Relaxed crystal structures

LiBSe2 (I-42d), relaxed in r2SCAN+rVV10:
{"group": "I-42d", "cell": {"a": 5.669, "c": 8.739}, "sites": [["Li", "4a", 0, 0, 0], ["B", "4b", 0, 0, 0.5], ["Se", "8d", 0.3157, 0.25, 0.125]]}

ZnBeSe2 (P-4m2), relaxed in r2SCAN+rVV10:
{"group": "P-4m2", "cell": {"a": 3.799, "c": 5.449}, "sites": [["Zn", "1a", 0, 0, 0], ["Be", "1c", 0.5, 0.5, 0.5], ["Se", "2g", 0, 0.5, 0.275]]}

ZnBeSe2 (Pmc21), relaxed in r2SCAN+rVV10:
{"group": "Pmc2_1", "cell": {"a": 3.787, "b": 6.617, "c": 6.269}, "sites": [["Zn", "2a", 0, 0.3289, 0], ["Be", "2b", 0.5, 0.8392, -0.0037], ["Se", "2a", 0, 0.3181, 0.3882], ["Se", "2b", 0.5, 0.8526, 0.354]]}

ZnBeSe2 (Pmn21), relaxed in r2SCAN:
{"group": "Pmn2_1", "cell": {"a": 3.808, "b": 6.664, "c": 6.265}, "sites": [["Zn", "2a", 0, 0.0918, 0], ["Be", "2a", 0, 0.4217, 0.4975], ["Se", "2a", 0, 0.1049, 0.3867], ["Se", "2a", 0, 0.435, 0.8617]]}

ZnBeSe2 (P3m1), relaxed in r2SCAN:
{"group": "P3m1", "cell": {"a": 3.82, "c": 6.321}, "sites": [["Zn", "1b", "1/3", "2/3", 0], ["Se", "1b", "1/3", "2/3", 0.3855], ["Be", "1c", "2/3", "1/3", 0.4961], ["Se", "1c", "2/3", "1/3", 0.849]]}

ZnBeSe2 (Pca21), relaxed in r2SCAN:
{"group": "Pca2_1", "cell": {"a": 6.585, "b": 7.681, "c": 6.263}, "sites": [["Zn", "4a", 0.0812, 0.6375, 0], ["Be", "4a", 0.0872, 0.1146, -0.0041], ["Se", "4a", 0.0963, 0.1067, 0.3597], ["Se", "4a", 0.0642, 0.6411, 0.3882]]}

ZnBeSe2 (Pmn21), relaxed in r2SCAN+rVV10:
{"group": "Pmn2_1", "cell": {"a": 3.792, "b": 13.281, "c": 6.26}, "sites": [["Zn", "2a", 0, 0.0502, 0], ["Zn", "2a", 0, 0.2203, 0.5015], ["Be", "2a", 0, 0.6955, 0.4952], ["Be", "2a", 0, 0.5362, -0.0104], ["Se", "2a", 0, 0.0464, 0.3834], ["Se", "2a", 0, 0.2258, 0.8881], ["Se", "2a", 0, 0.6907, 0.8545], ["Se", "2a", 0, 0.5394, 0.3604]]}
